Relaxed surfaces of Hg9Al2Ge4F24 (P-3)

Miller indices refer to the conventional cell with roughly a = 5.0 Å, c = 25.6 Å. A slab's termination, or an adsorbate's site, needn't be the most stable one. Unless it was free, the lattice is the bulk crystal's, which may come from another functional.

A (0001) slab (2 Al, 24 F, 4 Ge and 9 Hg atoms), relaxed in r2SCAN+rVV10 with the first 25 atoms held:
39
Lattice="5.0055 0 0 -2.5027 4.3349 0 0 0 36.7938" pbc="T T F"
F 2.071 0.024 11.703
F 3.949 1.782 11.703
F 1.488 2.529 11.703
Al 0 2.89 12.709
F 0.435 1.416 13.683
F -1.494 3.25 13.683
F 1.059 4.003 13.683
Ge 0 0 14.873
F 1.48 0.211 15.761
F 4.083 1.176 15.761
F 1.945 2.948 15.761
Hg 0 0 18.397
Hg 2.503 1.445 18.362
Hg 0 2.89 18.432
F 0.557 1.387 21.033
F -1.581 3.159 21.033
F 1.023 4.124 21.033
Ge 0 0 21.921
F 1.444 0.331 23.111
F 3.996 1.085 23.111
F 2.068 2.919 23.111
Al 2.503 1.445 24.085
F 1.015 1.806 25.09
F -1.446 2.553 25.09
F 0.431 4.311 25.09
Hg -0.83 1.444 7.089
Hg 1.667 2.894 7.089
Hg -0.837 4.331 7.089
F 3.43 0.283 9.627
F 1.033 1.223 9.627
F 3.045 2.829 9.627
Ge 2.503 1.445 10.542
Ge 0 2.89 26.252
F -0.542 1.506 27.167
F 1.47 3.112 27.167
F -0.927 4.052 27.167
Hg 3.34 0.004 29.704
Hg 0.836 1.441 29.704
Hg 3.333 2.89 29.704

A (10-11) slab (6 Al, 72 F, 12 Ge and 27 Hg atoms), relaxed in r2SCAN+rVV10 with the first 45 atoms held:
117
Lattice="5.0055 0 0 2.5027 26.153 0 0 0 27.7762" pbc="T T F"
F 4.077 7.884 11.345
Hg 5.842 10.453 11.485
F 2.938 20.302 11.71
F 2.068 3.695 11.791
Hg 4.169 13.545 12.016
F 5.934 16.114 12.156
Ge 5.005 6.793 12.341
F 1.471 7.728 12.273
F 6.586 22.312 12.291
F 3.559 5.587 12.48
Hg 5.005 24.921 12.457
F 4.574 18.119 12.755
Hg 3.331 10.212 12.916
F 0.557 1.392 12.957
F 1.015 5.463 13.217
F 3.982 22.152 13.244
Ge 2.503 21.241 13.304
Al 2.503 4.412 13.406
Hg 1.665 13.307 13.431
F 6.064 20.013 13.434
F 3.996 3.391 13.6
F 4.462 7.462 13.858
F 3.046 15.817 13.918
Hg 2.503 24.716 13.888
F 3.512 19.888 14.177
F 1.444 3.266 14.343
Hg 5.843 9.972 14.345
Al 5.005 18.867 14.37
F 3.526 1.127 14.533
Ge 5.005 2.038 14.472
F 6.493 17.816 14.56
F 6.951 21.887 14.819
Hg 4.177 13.067 14.86
F 2.934 5.16 15.021
F 3.949 17.692 15.296
Hg 5.005 24.511 15.319
Ge 2.503 16.486 15.435
F 0.922 0.967 15.485
F 6.037 15.551 15.503
F 1.575 7.165 15.62
Hg 3.339 9.734 15.76
F 5.44 19.584 15.985
F 4.571 2.977 16.066
Hg 1.666 12.826 16.291
F 3.431 15.395 16.431
F 2.32 7.483 6.703
Hg 4.726 25.861 7.199
F 4.744 22.114 7.612
F 4.604 4.419 7.729
Hg 1.588 11.448 7.98
Hg 2.823 16.051 8.131
F 4.05 8.427 8.284
Ge 2.594 7.458 8.377
Hg 7.221 25.822 8.424
F 1.1 6.362 8.52
Hg 4.741 13.914 8.529
F 3.119 2.037 8.731
F 2.211 18.727 8.658
Al 5.07 4.994 9.214
F 3.489 6.175 9.222
F 6.512 22.942 9.227
F 3.595 20.811 9.348
Ge 5.065 21.983 9.278
F 1.621 4.065 9.393
F 1.79 8.577 9.411
Hg 4.002 10.903 9.409
F 5.539 16.591 9.621
F 6 20.609 9.957
Al 2.558 19.503 10.114
Ge 2.559 2.693 10.247
F 4.034 3.874 10.232
F 1.061 1.801 10.262
Hg 1.963 13.867 10.301
F 4.121 18.586 10.349
F 4.238 22.973 10.397
F 5.461 5.823 10.83
F 6.516 18.387 11.133
Hg 2.511 25.427 11.084
F 3.557 16.296 11.2
Ge 5.042 17.225 11.18
F 3.403 1.602 11.303
F 4.105 21.677 16.473
F 0.993 4.892 16.643
Ge 2.466 6.054 16.596
F 3.951 6.983 16.577
Hg 2.495 24.005 16.692
F 2.047 17.456 16.946
F 3.27 0.306 17.379
F 3.388 4.693 17.427
Hg 5.546 9.412 17.475
F 3.474 19.405 17.544
Ge 4.949 20.586 17.53
F 6.447 21.478 17.514
Al 4.95 3.776 17.662
F 1.509 2.67 17.819
F 1.969 6.688 18.155
F 3.913 2.468 18.428
Hg 3.506 12.376 18.367
F 5.718 14.702 18.365
F 5.887 19.214 18.383
F 0.996 0.337 18.549
Ge 2.443 1.296 18.499
F 4.019 17.104 18.555
Al 2.438 18.285 18.563
F 4.389 21.242 19.045
F 5.297 4.552 19.118
Hg 2.767 9.365 19.247
F 6.409 16.917 19.256
Ge 4.914 15.821 19.399
Hg 2.79 23.61 19.352
F 3.458 14.852 19.492
Hg 4.685 7.228 19.645
Hg 5.92 11.831 19.796
F 2.904 18.86 20.047
F 2.764 1.165 20.164
Hg 5.285 23.571 20.577
F 5.188 15.796 21.073

A (10-12) slab (6 Al, 72 F, 12 Ge and 27 Hg atoms), relaxed in r2SCAN+rVV10 with the first 45 atoms held:
117
Lattice="5.0055 0 0 0 27.2094 0 0 0 26.7574" pbc="T T F"
Hg 4.168 10.489 11.091
F 2.071 15.348 11.179
F 3.425 25.189 11.18
F 0.431 2.193 11.381
F 4.083 19.561 11.38
Hg 3.34 7.052 11.469
F 0.543 12.892 11.966
Hg 2.503 22.112 11.954
F 3.562 17.111 12.147
F 2.068 27.082 12.07
Ge 0 18.344 12.212
F 4.077 4.08 12.287
F 1.48 19.253 12.295
Hg 1.674 10.027 12.464
Hg 0.837 6.595 12.83
F 3.991 14.765 12.914
Al 2.503 15.832 12.892
F 1.009 16.871 12.861
F 0.557 24.625 12.86
F 3.559 1.633 13.047
Ge 0 2.846 13.1
F 1.471 3.78 13.179
Hg 0 21.685 13.335
F 3.534 12.38 13.49
Ge 0 13.314 13.57
F 1.446 14.526 13.622
Al 2.503 0.327 13.777
F 1.015 1.395 13.756
Hg 4.169 9.565 13.839
F 4.448 18.744 13.809
F 3.996 26.498 13.808
Hg 3.331 6.132 14.205
F 0.928 12.08 14.382
F 3.526 24.116 14.374
Ge 0 25.025 14.457
F 1.444 26.258 14.522
F 2.938 16.287 14.599
F 4.462 3.268 14.703
Hg 2.503 21.258 14.715
Hg 1.665 9.108 15.2
F 4.574 13.966 15.288
F 0.922 23.808 15.289
F 2.934 0.812 15.49
F 1.581 18.18 15.489
Hg 0.838 5.671 15.578
F 2.288 20.07 6.815
Hg 1.991 23.757 6.971
F 4.629 16.75 7.28
F 2.285 4.572 7.631
Hg 4.984 11.876 7.909
F 3.118 14.141 7.919
Hg 3.82 7.983 8.044
F 4.548 1.248 8.126
Hg 4.471 23.581 8.189
F 1.138 18.541 8.374
Ge 2.608 19.681 8.442
F 4.055 20.654 8.519
F 3.046 25.993 8.732
Hg 2.457 11.003 8.843
Al 0.09 17.083 8.835
F 1.639 16.113 8.859
F 3.517 18.261 9.013
F 1.051 3.039 9.124
Ge 2.502 4.174 9.269
F 1.064 13.757 9.429
F 3.911 5.203 9.453
Ge 2.579 14.635 9.499
F 1.779 20.589 9.644
F 1.565 0.66 9.739
Al 0.011 1.604 9.678
Hg 1.237 8.325 9.723
F 4.043 15.798 9.651
F 3.437 2.784 9.85
F 1.035 25.48 10.253
Ge 2.516 26.395 10.344
F 3.421 13.368 10.36
F 3.976 0.372 10.516
F 1.613 5.012 10.483
F 0.465 17.614 10.563
Hg 0.019 22.871 10.726
Hg 4.994 20.488 15.936
F 3.391 11.212 16.133
F 4.539 25.738 16.109
F 1.025 15.787 16.15
Ge 2.487 16.971 16.32
F 1.577 2.769 16.388
F 3.971 17.882 16.418
F 1.553 13.372 16.842
F 3.431 15.495 16.928
F 0.968 0.319 17.013
Al 4.987 14.562 16.99
Hg 3.833 8.29 17.081
F 3.221 22.737 17.053
Ge 2.43 1.473 17.192
Hg 3.374 5.048 17.243
F 1.113 10.937 17.212
F 3.924 2.385 17.323
Ge 2.507 11.987 17.391
F 3.945 13.132 17.561
F 1.494 25.081 17.666
Al 4.928 26.24 17.837
F 3.378 27.206 17.798
F 1.956 17.371 17.934
F 0.944 22.695 18.18
Ge 2.397 23.656 18.247
F 3.877 24.789 18.297
F 0.444 14.928 18.542
Hg 0.47 19.755 18.481
Hg 1.228 7.687 18.629
F 1.889 1.866 18.805
Hg 0.846 4.483 18.896
F 2.766 11.531 19.01
F 0.37 26.589 19.395
Hg 2.954 19.568 19.706
F 2.71 23.304 19.883
Hg 3.674 6.996 20.29
Hg 3.365 3.851 20.397
